Relaxed structures from a DFT study of a regular O atom near the interface of amorphous Al2O3 on amorphous InGa3Zn2O8

They can include metastable forms and reference structures, such as a clean host or a free molecule. Learned potentials proposed many of the starting structures, and made any amorphous part.

A reaction's end (Al52Ga30HIn10O158Zn20, charge +1), relaxed in r2SCAN:
271
Lattice="11 0 0 0 11 0 0 0 25.3497" pbc="T T T"
O 7.866 9.392 0.216
Ga 8.34 3.951 0.318
O 0.283 9.922 0.292
In 2.488 3.91 0.503
Zn 7.564 0.331 0.678
Zn 3.598 0.677 0.715
O 5.569 7.211 0.674
Ga 9.585 9.105 0.938
Ga 5.521 5.245 0.981
Ga 3.443 7.366 1.022
O 5.803 3.196 1.218
O 3.672 5.486 1.17
O 8.98 5.498 1.154
O 1.524 7.753 1.205
In 0.013 6.213 1.29
O 8.98 2.837 1.637
O 3 2.281 1.703
Zn 10.921 2.867 1.75
O 3.3 10.074 1.718
O 0.363 0.992 1.795
Zn 1.438 9.728 1.924
O 8.986 10.567 2.124
O 6.275 0.35 2.161
O 0.832 4.454 2.316
O 9.866 7.809 2.33
Ga 6.036 2.084 2.627
O 6.006 5.527 2.798
Zn 8.31 6.407 2.789
O 3.939 7.813 2.798
O 7.251 8.007 3.054
Ga 10.273 0.369 3.191
Zn 8.706 3.646 3.342
Ga 5.628 7.298 3.372
Ga 3.853 9.839 3.45
Ga 2.833 2.001 3.484
In 7.287 10.02 3.456
O 0.377 9.831 3.613
O 0.941 6.707 3.833
O 7.275 2.432 3.95
O 4.653 2.534 3.874
Zn 4.785 4.572 3.912
Ga 10.711 8.072 3.968
O 2.865 0.322 4.121
Ga 1.284 4.803 4.086
O 10.001 1.888 4.271
O 8.712 5.243 4.316
Zn 2.781 7.132 4.332
O 5.426 9.749 4.388
O 1.76 2.942 4.59
O 3.114 5.216 4.671
O 8.69 10.684 4.897
O 2.956 8.903 5.043
Zn 1.613 10.342 5.145
Ga 8.309 1.514 5.225
O 5.182 7.221 5.185
Ga 5.495 2.441 5.574
O 5.906 4.254 5.615
O 10.018 7.981 5.63
O 0.523 4.699 5.821
Zn 10.696 2.912 5.88
Ga 4.626 8.851 5.987
O 6.657 1.127 6.118
In 7.801 4.998 6.236
Zn 4.792 5.843 6.404
O 8.752 2.866 6.495
In 2.433 3.842 6.55
Zn 10.744 6.319 6.602
O 4.05 2.428 6.736
In 9.117 9.563 6.679
O 0.533 10.287 6.679
O 4.534 10.45 6.992
O 7.081 9.15 7.188
O 0.948 2.441 7.432
O 1.347 7.054 7.439
Ga 6.313 10.799 7.406
O 9.194 5.734 7.502
O 6.306 6.008 7.64
O 3.635 5.082 7.739
Zn 1.488 0.565 7.776
O 4.21 8.05 7.787
Ga 0.85 8.737 7.76
O 8.837 0.243 8.054
Ga 4.442 1.914 8.451
In 8.03 2.21 8.468
O 10.109 8.845 8.462
O 6.124 1.165 8.703
Zn 2.893 6.707 8.679
Ga 3.852 9.791 8.674
In 6.177 7.814 8.773
O 3.143 0.742 8.9
Ga 5.446 4.823 8.934
O 2.013 9.554 8.876
O 7.123 3.992 9.055
Ga 0.366 2.736 9.206
Zn 8.771 5.121 9.27
O 9.642 3.211 9.502
O 5.494 9.704 9.61
O 0.244 0.868 9.69
O 4.509 3.29 9.661
O 1.635 3.951 9.772
Ga 9.59 10.913 9.753
O 4.851 6.293 9.941
Ga 9.5 7.892 9.905
O 7.781 7.294 9.969
Zn 1.904 0.067 10.37
O 10.078 6.227 10.359
O 8.212 0.979 10.543
Zn 6.299 0.232 10.565
O 2.114 6.951 10.575
Ga 3.081 3.341 10.807
O 9.8 9.466 10.964
In 0.784 5.415 11.13
O 2.989 9.815 11.3
O 2.452 1.756 11.526
In 9.146 2.57 11.626
Zn 7.835 6.299 11.74
Ga 4.426 6.359 11.738
O 0.001 3.538 11.93
Ga 2.178 8.305 11.858
O 3.502 4.679 12.023
O 5.316 1.002 12.052
O 8.216 4.437 12.095
O 6.066 6.894 12.389
Zn 3.683 0.146 12.525
O 10.31 1.104 12.808
Ga 1.094 1.547 12.811
Ga 9.843 9.096 12.809
O 3.479 7.483 12.928
O 8.478 7.847 12.943
O 0.627 8.331 12.969
O 0.663 5.644 13.259
Ga 6.184 1.819 13.415
O 1.979 0.057 13.512
Ga 6.716 8.249 13.519
O 8.031 2.097 13.601
O 5.978 3.643 13.608
Al 0.078 4.054 13.64
Zn 4.096 4.096 13.738
Al 7.832 4.059 13.781
O 6.563 10.043 13.783
O 1.311 2.862 14.047
Al 0.703 7.059 14.254
O 9.715 10.046 14.378
O 9.57 4.012 14.537
Ga 9.454 0.969 14.563
O 7.522 5.586 14.706
Al 3.753 7.504 14.736
O 4.181 5.698 14.959
O 5.726 7.615 15.036
O 5.528 1.323 15.131
O 3.374 9.284 15.104
Al 2.014 10.468 15.152
O 2.099 6.825 15.265
O 10.302 7.309 15.262
Al 6.51 10.802 15.346
O 3.297 3.422 15.495
Al 5.876 5.781 15.509
Al 8.724 6.539 15.718
Al 1.488 2.519 15.823
O 8.108 0.368 15.907
O 10.587 1.914 15.873
Al 2.568 5.142 15.856
Al 9.938 9.014 15.854
O 2.32 0.956 16.041
Al 4.808 2.679 16.145
O 0.869 4.295 16.097
O 8.268 8.261 16.112
O 0.666 9.666 16.057
Al 9.92 3.618 16.335
O 5.853 4.092 16.37
O 5.797 9.767 16.568
Al 4.114 9.353 16.728
O 8.205 2.927 16.825
Al 6.604 8.111 16.843
O 9.103 5.244 16.889
O 6.762 6.302 17.005
O 4.192 7.665 17.109
Al 7.399 4.492 17.167
Al 8.076 1.292 17.423
O 2.683 5.328 17.607
O 4.367 1.985 17.672
O 2.964 10.205 17.652
O 1.625 2.551 17.796
Al 1.193 9.627 17.786
Al 2.755 1.039 17.913
Al 2.961 6.984 18.146
O 10.404 3.511 18.199
Al 1.214 4.384 18.2
O 10.286 9.12 18.216
O 6.631 0.741 18.298
O 1.516 7.98 18.285
O 9.454 0.881 18.465
Al 0.025 1.845 18.537
O 6.955 8.615 18.529
O 0.969 0.211 18.607
O 0.165 5.812 18.554
Al 9.55 5.094 18.915
O 7.679 4.575 18.953
Al 10.843 7.493 19.011
H 7.199 5.42 19.069
Al 5.199 1.647 19.222
O 9.032 6.894 19.315
Al 6.455 10.205 19.313
Al 9.578 10.339 19.351
O 3.447 0.969 19.679
O 4.869 9.348 19.747
O 3.565 6.761 19.787
Al 7.486 7.509 19.797
O 1.887 4.296 20.046
O 6.103 6.307 20.017
O 6.011 2.93 20.24
O 8.048 10.175 20.207
O 0.536 1.909 20.265
Al 1.085 0.17 20.488
O 5.751 0.487 20.561
Al 4.928 7.747 20.565
O 2.212 9.753 20.631
Al 6.033 4.647 20.747
O 9.87 4.729 20.657
O 0.276 7.52 20.731
Al 3.881 10.519 20.677
Al 2.945 5.493 20.823
O 10.521 10.363 20.811
Al 1.364 3.062 21.229
O 6.776 8.264 21.311
O 4.352 4.61 21.462
Al 6.659 1.721 21.591
Al 0.118 5.841 21.552
Al 1.815 8.186 21.574
O 3.755 8.178 21.888
Al 7.739 9.647 21.888
O 8.34 2.386 21.992
O 1.879 6.281 21.971
Al 8.951 4.251 22.1
O 7.256 4.901 22.07
O 1.093 0.432 22.288
O 2.729 2.479 22.278
O 0.473 4.004 22.406
O 3.983 10.956 22.491
Al 10.719 10.242 22.628
O 7.005 0.073 22.715
Al 4.16 3.393 22.746
O 9.82 6.011 22.794
O 9.194 9.115 22.762
O 5.682 2.496 22.886
Al 2.554 0.847 23.064
O 0.912 8.871 23.063
O 5.097 6.348 23.388
Al 6.684 5.785 23.503
Al 4.282 7.847 23.509
Al 5.419 10.801 23.545
Al 8.816 1.816 23.615
Al 9.336 7.502 23.568
O 10.077 0.595 23.933
O 9.339 3.639 23.957
O 5.511 9.093 24.015
Al 0.123 3.998 24.098
O 7.668 7.141 24.061
O 4.084 3.482 24.495
O 2.963 8.023 24.642
O 2.166 0.576 24.723
Al 5.749 2.578 24.799
Al 1.134 8.417 24.805
O 5.173 0.844 24.932
O 7.574 1.939 24.875
O 6.723 4.62 24.875
O 0.969 5.214 25.011
O 10.354 7.723 24.998
O 0.59 2.639 25.13
Al 6.659 8.221 25.076
Al 0.473 0.78 25.285

A reaction's end (Al52Ga30HIn10O158Zn20, charge +1), relaxed in r2SCAN:
271
Lattice="11 0 0 0 11 0 0 0 25.3497" pbc="T T T"
O 7.875 9.38 0.203
Ga 8.339 3.957 0.295
O 0.298 9.931 0.286
In 2.527 3.91 0.432
Zn 7.546 0.318 0.657
Zn 3.608 0.684 0.698
O 5.595 7.209 0.663
Ga 5.542 5.253 0.943
Ga 9.595 9.109 0.929
Ga 3.451 7.362 1.009
O 3.688 5.484 1.142
O 8.969 5.514 1.127
O 5.827 3.208 1.187
O 1.534 7.756 1.195
In 0.014 6.22 1.277
O 8.99 2.855 1.622
O 3.01 2.3 1.677
Zn 10.937 2.889 1.723
O 3.303 10.093 1.718
O 0.369 1.01 1.781
Zn 1.446 9.721 1.921
O 8.99 10.568 2.121
O 6.283 0.361 2.159
O 0.806 4.48 2.323
O 9.874 7.813 2.325
Ga 6.046 2.103 2.608
O 6.009 5.529 2.779
Zn 8.31 6.406 2.773
O 3.947 7.819 2.783
O 7.261 8.009 3.07
Ga 10.281 0.387 3.17
Zn 8.717 3.646 3.332
Ga 5.634 7.299 3.359
Ga 3.859 9.862 3.448
Ga 2.831 2.019 3.46
In 7.294 10.026 3.453
O 0.378 9.845 3.608
O 7.274 2.441 3.948
O 4.656 2.549 3.853
Zn 4.783 4.587 3.895
O 0.946 6.729 3.851
Ga 10.707 8.086 3.969
O 2.864 0.343 4.116
Ga 1.277 4.821 4.081
O 9.994 1.889 4.271
O 8.714 5.245 4.308
Zn 2.791 7.146 4.322
O 5.431 9.764 4.387
O 1.76 2.956 4.576
O 3.114 5.226 4.668
O 8.676 10.687 4.918
O 2.963 8.919 5.034
Zn 1.613 10.352 5.138
Ga 8.303 1.519 5.228
O 5.179 7.226 5.178
Ga 5.492 2.452 5.558
O 5.9 4.267 5.61
O 10.019 7.997 5.636
O 0.52 4.707 5.819
Zn 10.69 2.923 5.874
Ga 4.632 8.859 5.98
O 6.649 1.143 6.126
In 7.798 5.002 6.223
Zn 4.787 5.854 6.41
O 8.75 2.866 6.509
In 2.435 3.857 6.532
Zn 10.741 6.33 6.598
O 4.045 2.437 6.723
In 9.113 9.572 6.698
O 0.542 10.292 6.686
O 4.534 10.453 6.994
O 7.076 9.159 7.199
O 0.942 2.456 7.439
O 1.341 7.056 7.45
Ga 6.311 10.812 7.414
O 9.188 5.734 7.498
O 3.626 5.09 7.746
O 6.3 6.007 7.652
Zn 1.487 0.581 7.764
O 4.208 8.049 7.789
Ga 0.847 8.74 7.769
O 8.82 0.245 8.096
Ga 4.428 1.92 8.439
In 8.024 2.223 8.492
O 10.108 8.838 8.475
O 6.112 1.179 8.711
Zn 2.875 6.705 8.701
Ga 3.849 9.789 8.671
In 6.169 7.823 8.776
O 3.129 0.743 8.886
Ga 5.435 4.83 8.947
O 2.015 9.535 8.898
O 7.116 4.002 9.093
Ga 0.351 2.731 9.208
Zn 8.764 5.131 9.263
O 9.639 3.226 9.544
O 5.489 9.72 9.614
O 0.23 0.869 9.71
O 4.484 3.293 9.654
O 1.591 3.947 9.828
Ga 9.565 10.937 9.806
Ga 9.492 7.901 9.922
O 4.848 6.299 9.966
O 7.766 7.319 9.987
Zn 1.898 0.045 10.361
O 10.043 6.226 10.4
Zn 6.281 0.254 10.576
O 8.191 1.017 10.58
O 2.094 6.924 10.603
Ga 3.066 3.336 10.813
O 9.761 9.469 10.998
In 0.738 5.393 11.189
O 3.002 9.81 11.306
O 2.43 1.742 11.51
In 9.132 2.61 11.68
Zn 7.829 6.301 11.729
Ga 4.425 6.349 11.766
Ga 2.191 8.297 11.861
O 3.523 4.658 12.035
O 5.313 1.027 12.083
O 10.959 3.554 12.08
O 8.145 4.448 12.156
O 6.065 6.871 12.435
Zn 3.66 0.171 12.52
O 10.268 1.052 12.815
Ga 1.045 1.541 12.782
Ga 9.835 9.088 12.847
O 3.477 7.473 12.962
O 8.498 7.798 13.003
O 0.63 8.344 12.97
O 0.728 5.651 13.296
Ga 6.175 1.859 13.438
O 1.951 0.05 13.493
Ga 6.728 8.21 13.561
O 8.024 2.135 13.659
O 5.943 3.667 13.733
Al 0.152 4.087 13.838
Zn 4.034 4.076 13.761
Al 7.797 4.087 13.848
O 6.564 10.005 13.8
O 1.373 2.802 14.027
Al 0.748 7.089 14.251
O 9.693 9.998 14.445
Ga 9.44 0.926 14.576
O 9.53 4.158 14.608
O 7.454 5.589 14.839
Al 3.75 7.51 14.786
O 4.155 5.689 14.988
O 5.513 1.333 15.146
O 5.747 7.591 15.109
O 3.395 9.308 15.098
Al 2.015 10.469 15.129
O 2.103 6.857 15.302
O 10.369 7.282 15.294
Al 6.48 10.815 15.333
O 3.29 3.425 15.534
Al 5.818 5.738 15.577
Al 8.847 6.431 15.637
O 10.552 1.942 15.833
Al 1.491 2.514 15.807
O 8.081 0.342 15.916
O 0.819 4.312 15.865
Al 2.516 5.149 15.851
Al 9.957 8.968 15.944
O 2.301 0.946 16.046
O 0.69 9.65 16.04
O 8.287 8.109 16.116
Al 4.799 2.683 16.175
Al 9.855 3.608 16.369
O 5.83 4.104 16.515
O 5.778 9.776 16.558
Al 4.096 9.351 16.74
Al 6.648 8.193 16.8
O 8.174 2.885 16.851
O 8.971 5.247 16.976
O 4.084 7.654 17.078
O 6.478 6.354 17.226
Al 8.051 1.249 17.438
Al 7.375 4.38 17.388
O 2.584 5.317 17.603
O 4.347 1.959 17.681
O 2.956 10.203 17.664
O 1.601 2.587 17.759
Al 1.194 9.64 17.764
Al 2.734 1.037 17.909
H 5.956 6.299 18.06
Al 2.863 6.984 18.132
O 10.23 9.127 18.129
O 10.399 3.515 18.178
O 6.609 0.707 18.299
Al 1.183 4.381 18.326
O 1.443 7.991 18.276
O 9.45 0.877 18.456
Al 0.01 1.848 18.529
O 0.103 5.799 18.549
O 7.001 8.643 18.495
O 0.963 0.224 18.575
Al 9.452 5.112 18.982
Al 10.811 7.482 19.021
O 7.645 4.55 19.113
Al 5.176 1.607 19.23
Al 6.457 10.187 19.329
Al 9.571 10.332 19.335
O 9.039 6.927 19.355
O 3.413 0.952 19.685
O 4.86 9.328 19.695
O 3.489 6.786 19.761
Al 7.461 7.478 19.763
O 6.011 6.386 19.878
O 1.895 4.298 20.067
O 0.555 1.918 20.241
O 6.023 2.858 20.209
O 8.056 10.201 20.212
Al 6.294 4.645 20.442
Al 1.118 0.172 20.461
Al 4.893 7.739 20.524
O 5.722 0.438 20.566
O 2.218 9.736 20.607
O 9.922 4.716 20.675
O 0.304 7.493 20.728
Al 3.89 10.495 20.675
Al 3.009 5.478 20.827
O 10.555 10.348 20.77
Al 1.392 3.041 21.243
O 4.461 4.613 21.347
O 6.785 8.256 21.275
Al 6.676 1.701 21.562
Al 0.168 5.818 21.569
Al 1.835 8.17 21.557
O 3.769 8.188 21.87
Al 7.753 9.626 21.878
O 8.357 2.378 21.971
O 7.298 4.94 21.972
O 1.927 6.266 21.976
Al 8.962 4.24 22.087
O 2.792 2.485 22.241
O 1.119 0.449 22.256
O 0.522 3.992 22.417
O 3.989 10.938 22.488
Al 10.744 10.242 22.601
O 7.023 0.058 22.699
Al 4.245 3.424 22.652
O 9.22 9.107 22.736
O 9.875 5.997 22.816
O 5.72 2.467 22.865
Al 2.582 0.867 23.045
O 0.935 8.877 23.047
Al 6.682 5.777 23.418
O 5.092 6.345 23.381
Al 4.291 7.851 23.493
Al 5.434 10.801 23.531
Al 8.829 1.806 23.596
Al 9.355 7.493 23.552
O 10.101 0.592 23.906
O 9.346 3.634 23.936
O 7.675 7.132 24.007
O 5.527 9.09 23.997
Al 0.122 4.014 24.092
O 4.119 3.499 24.425
O 2.977 8.033 24.634
O 2.178 0.595 24.702
Al 5.767 2.583 24.762
O 6.736 4.615 24.813
Al 1.147 8.426 24.794
O 5.19 0.843 24.922
O 7.592 1.927 24.86
O 0.981 5.22 25.008
O 10.364 7.734 24.989
Al 6.678 8.203 25.043
O 0.597 2.648 25.115
Al 0.485 0.788 25.269

A reaction's end (Al52Ga30HIn10O158Zn20, charge +1), relaxed in HSE06:
271
Lattice="11 0 0 0 11 0 0 0 25.3497" pbc="T T T"
O 7.87 9.38 0.214
Ga 8.353 3.982 0.307
O 0.281 9.921 0.284
In 2.506 3.911 0.477
O 5.574 7.21 0.64
Zn 7.546 0.313 0.666
Zn 3.588 0.688 0.705
Ga 9.588 9.101 0.934
Ga 5.526 5.253 0.965
Ga 3.452 7.361 0.999
O 3.679 5.486 1.132
O 8.989 5.522 1.142
O 5.807 3.192 1.206
O 1.53 7.748 1.183
In 0.017 6.218 1.274
O 8.99 2.872 1.62
O 2.986 2.299 1.698
Zn 10.934 2.885 1.71
O 3.292 10.101 1.736
O 0.352 1.003 1.767
Zn 1.439 9.721 1.908
O 8.989 10.556 2.129
O 6.291 0.356 2.17
O 0.808 4.478 2.323
O 9.883 7.813 2.325
Ga 6.049 2.091 2.62
O 5.995 5.54 2.778
Zn 8.318 6.417 2.787
O 3.952 7.82 2.763
O 7.251 8.014 3.047
Ga 10.279 0.384 3.161
Zn 8.707 3.636 3.344
Ga 5.629 7.31 3.358
Ga 2.843 2.016 3.481
Ga 3.86 9.866 3.453
In 7.294 10.018 3.452
O 0.377 9.848 3.602
O 0.946 6.728 3.844
O 7.28 2.426 3.945
O 4.665 2.543 3.862
Zn 4.794 4.581 3.91
Ga 10.717 8.089 3.964
O 2.88 0.345 4.131
Ga 1.288 4.82 4.08
O 9.996 1.869 4.274
O 8.687 5.24 4.31
Zn 2.797 7.14 4.289
O 5.435 9.738 4.375
O 1.774 2.961 4.583
O 3.117 5.226 4.654
O 8.65 10.676 4.921
O 2.968 8.911 5.012
Zn 1.618 10.337 5.129
Ga 8.302 1.507 5.226
O 5.17 7.218 5.166
Ga 5.486 2.449 5.57
O 5.907 4.256 5.612
O 10.02 8.01 5.623
O 0.527 4.707 5.808
Zn 10.682 2.93 5.887
Ga 4.623 8.845 5.97
O 6.643 1.142 6.121
In 7.793 4.991 6.222
Zn 4.792 5.851 6.41
O 8.744 2.856 6.493
In 2.43 3.849 6.532
Zn 10.743 6.334 6.593
O 4.048 2.44 6.735
In 9.102 9.561 6.688
O 0.579 10.295 6.693
O 4.536 10.438 6.979
O 7.083 9.162 7.214
O 0.947 2.475 7.442
Ga 6.304 10.805 7.393
O 9.186 5.72 7.471
O 1.323 7.073 7.463
O 6.3 6.005 7.645
O 3.615 5.083 7.725
Zn 1.478 0.601 7.779
O 4.216 8.043 7.768
Ga 0.852 8.759 7.784
O 8.845 0.251 8.06
Ga 4.437 1.914 8.445
In 8.029 2.206 8.471
O 10.102 8.851 8.456
O 6.117 1.159 8.7
Zn 2.876 6.704 8.676
Ga 3.854 9.781 8.653
In 6.167 7.812 8.773
O 3.142 0.733 8.88
Ga 5.444 4.822 8.938
O 2.034 9.521 8.915
O 7.116 3.982 9.04
Ga 0.363 2.744 9.219
Zn 8.772 5.12 9.242
O 9.636 3.205 9.504
O 4.487 3.292 9.648
O 5.476 9.696 9.609
O 0.254 0.871 9.679
O 1.621 3.952 9.809
Ga 9.593 10.93 9.758
O 4.852 6.289 9.944
Ga 9.483 7.899 9.894
O 7.772 7.287 9.958
O 10.075 6.239 10.34
Zn 1.929 0.066 10.368
O 8.217 0.992 10.547
Zn 6.286 0.235 10.565
O 2.125 6.925 10.609
Ga 3.078 3.343 10.819
O 9.784 9.468 10.955
In 0.755 5.422 11.136
O 2.964 9.812 11.349
O 2.445 1.757 11.537
In 9.14 2.579 11.635
Zn 7.812 6.303 11.747
Ga 4.412 6.357 11.739
O 10.978 3.554 11.933
Ga 2.178 8.288 11.88
O 3.539 4.663 12.031
O 5.324 0.991 12.077
O 8.201 4.434 12.107
O 6.047 6.908 12.392
Zn 3.689 0.128 12.555
O 10.319 1.13 12.82
Ga 1.107 1.542 12.839
Ga 9.836 9.082 12.796
O 8.458 7.859 12.935
O 3.473 7.467 12.951
O 0.613 8.312 12.97
O 0.653 5.636 13.259
Ga 6.192 1.811 13.436
Ga 6.702 8.251 13.527
O 1.985 0.069 13.554
O 8.036 2.09 13.603
O 5.989 3.63 13.643
Al 0.066 4.048 13.641
Zn 4.115 4.105 13.756
Al 7.832 4.055 13.793
O 6.547 10.039 13.809
O 1.308 2.874 14.059
Al 0.694 7.042 14.257
O 9.713 10.05 14.353
O 9.568 4.008 14.547
Ga 9.453 0.978 14.561
O 7.522 5.58 14.72
Al 3.744 7.491 14.763
O 4.185 5.696 14.986
O 5.732 7.611 15.052
O 3.362 9.273 15.116
O 5.533 1.324 15.15
O 10.286 7.302 15.249
Al 2.01 10.465 15.187
O 2.088 6.802 15.266
Al 6.507 10.801 15.367
O 3.301 3.42 15.506
Al 5.881 5.781 15.527
Al 8.71 6.536 15.742
Al 1.48 2.52 15.836
Al 9.934 9.01 15.806
O 8.111 0.367 15.909
O 10.584 1.915 15.873
Al 2.569 5.131 15.871
O 2.31 0.96 16.06
O 0.871 4.289 16.12
O 8.277 8.272 16.115
O 0.644 9.662 16.069
Al 4.811 2.683 16.163
Al 9.923 3.612 16.344
O 5.855 4.098 16.397
O 5.786 9.761 16.579
Al 4.104 9.34 16.736
O 8.209 2.922 16.833
Al 6.612 8.116 16.838
O 9.111 5.237 16.897
O 6.793 6.31 17.003
O 4.171 7.649 17.096
Al 7.411 4.487 17.173
Al 8.084 1.286 17.427
O 2.678 5.322 17.619
O 2.943 10.195 17.641
O 4.367 1.979 17.682
O 1.622 2.547 17.809
Al 1.171 9.616 17.802
Al 2.751 1.032 17.92
O 10.405 3.507 18.208
Al 1.207 4.38 18.202
Al 2.954 6.976 18.152
O 6.638 0.734 18.298
O 1.515 7.97 18.295
O 10.304 9.116 18.265
O 9.46 0.879 18.469
Al 0.029 1.844 18.547
O 6.949 8.607 18.526
O 0.97 0.208 18.618
O 0.163 5.807 18.569
Al 9.551 5.092 18.925
O 7.682 4.573 18.956
Al 10.843 7.487 19.029
H 7.202 5.413 19.078
Al 5.204 1.634 19.224
O 9.032 6.887 19.32
Al 6.459 10.198 19.315
Al 9.588 10.344 19.362
O 3.457 0.951 19.676
O 4.871 9.344 19.742
O 3.579 6.754 19.785
Al 7.487 7.506 19.791
O 6.112 6.299 20.022
O 1.892 4.298 20.051
O 6.014 2.922 20.242
O 8.054 10.164 20.199
O 0.545 1.907 20.272
Al 1.084 0.167 20.495
O 5.763 0.482 20.558
Al 4.937 7.744 20.563
O 2.205 9.748 20.634
O 9.869 4.725 20.665
O 0.275 7.51 20.744
Al 3.875 10.502 20.675
Al 6.036 4.639 20.751
Al 2.953 5.492 20.823
O 10.517 10.377 20.825
Al 1.373 3.063 21.227
O 6.776 8.267 21.297
O 4.355 4.6 21.462
Al 6.667 1.716 21.585
Al 0.127 5.83 21.552
Al 1.813 8.181 21.575
O 3.758 8.185 21.878
Al 7.744 9.643 21.879
O 8.342 2.388 21.994
O 1.889 6.283 21.966
Al 8.95 4.25 22.102
O 7.257 4.895 22.073
O 1.097 0.427 22.29
O 2.734 2.472 22.274
O 0.488 4.01 22.401
O 3.986 10.956 22.482
Al 10.72 10.242 22.631
O 7.014 0.07 22.704
Al 4.17 3.375 22.736
O 9.831 6.003 22.799
O 9.196 9.113 22.756
O 5.686 2.479 22.883
Al 2.558 0.842 23.056
O 0.911 8.869 23.061
O 5.107 6.364 23.362
Al 6.685 5.791 23.496
Al 4.29 7.858 23.497
Al 5.425 10.809 23.529
Al 8.816 1.816 23.613
Al 9.347 7.501 23.558
O 10.077 0.596 23.926
O 9.343 3.639 23.953
O 7.677 7.144 24.042
O 5.52 9.101 23.999
Al 0.126 3.998 24.086
O 4.094 3.472 24.482
O 2.972 8.033 24.632
O 2.166 0.574 24.712
Al 5.758 2.565 24.794
Al 1.136 8.42 24.798
O 5.176 0.835 24.926
O 7.575 1.927 24.867
O 6.732 4.633 24.873
O 0.974 5.196 25.016
O 10.36 7.726 24.989
O 0.598 2.636 25.106
Al 6.665 8.22 25.052
Al 0.472 0.781 25.266
